Relaxed structures: Pmmn CuTe(001) on I4/mcm Zr2Ni(101)

2 cells of CuTe(001) on 1 of Zr2Ni(101), with [1-10] along [1-1-1]; the film is strained by +4.2% and +0.9% in the plane and −3.2% along its normal. The learned potential PET-MAD placed the film on the substrate, for up to three pairs of terminations. DFT then relaxed up to 6 Å on each side of the interface, with the rest of the substrate held and the rest of the film rigid, and the same atoms of each slab alone.

The interface (8 Cu, 6 Ni, 8 Te and 12 Zr atoms), relaxed in r2SCAN+rVV10:
34
Lattice="5.259 0 0 1.3028 5.0951 0 0 0 35.84" pbc="T T F"
Zr 4.655 4.864 6.549
Ni 0.667 0.405 6.867
Zr 1.935 2.836 7.156
Zr 4.484 2.155 8.45
Ni 5.786 4.496 8.78
Zr 1.889 0.146 9.121
Zr 1.918 2.82 10.473
Ni 4.538 3.526 10.846
Zr 4.575 0.801 11.188
Zr 1.913 0.176 12.505
Ni 3.275 2.518 12.863
Zr 5.91 3.213 13.214
Zr 4.58 0.787 14.614
Ni 2.023 1.538 14.972
Zr 3.306 3.857 15.142
Zr 5.907 3.178 16.63
Ni 0.665 0.436 16.877
Zr 3.335 1.123 17.451
Te 3.374 3.825 18.152
Te 0.635 1.744 19.171
Cu 2.877 2.302 20.425
Cu 4.442 0.242 20.562
Cu 3.32 4.974 20.663
Cu 4.981 3.049 21.442
Te 1.785 4.005 22.463
Te 3.563 1.351 22.746
Te 0.974 1.382 25.754
Te 4.255 3.93 25.754
Cu 4.594 0.112 27.343
Cu 2.616 2.66 27.343
Cu 1.958 0.103 27.886
Cu 5.239 2.651 27.886
Te 3.6 1.374 29.485
Te 1.622 3.922 29.485

The slab of I4/mcm Zr2Ni(101) alone (6 Ni and 12 Zr atoms), relaxed in r2SCAN+rVV10:
18
Lattice="5.259 0 0 1.3028 5.0951 0 0 0 24" pbc="T T F"
Zr 4.655 4.864 6.699
Ni 0.667 0.405 7.018
Zr 1.935 2.836 7.307
Zr 4.484 2.155 8.6
Ni 5.786 4.496 8.93
Zr 1.889 0.146 9.271
Zr 1.918 2.82 10.623
Ni 4.538 3.526 10.996
Zr 4.575 0.801 11.338
Zr 1.925 0.152 12.668
Ni 3.267 2.517 13.009
Zr 5.91 3.224 13.372
Zr 4.608 0.822 14.741
Ni 2.004 1.549 15.096
Zr 3.315 3.87 15.385
Zr 5.862 3.177 16.714
Ni 0.571 0.508 16.993
Zr 3.093 1.114 17.349

The strained slab of Pmmn CuTe(001) alone (8 Cu and 8 Te atoms), relaxed in r2SCAN+rVV10:
16
Lattice="5.259 0 0 1.3028 5.0951 0 0 0 24" pbc="T T F"
Te 0.986 1.369 6.734
Te 4.267 3.917 6.734
Cu 4.604 0.096 8.33
Cu 2.626 2.644 8.33
Cu 1.974 0.097 8.884
Cu 5.255 2.645 8.884
Te 3.616 1.37 10.469
Te 1.638 3.917 10.469
Te 0.988 1.373 13.478
Te 4.269 3.921 13.478
Cu 4.608 0.103 15.067
Cu 2.63 2.651 15.067
Cu 1.972 0.094 15.61
Cu 5.253 2.642 15.61
Te 3.614 1.365 17.21
Te 1.636 3.913 17.21
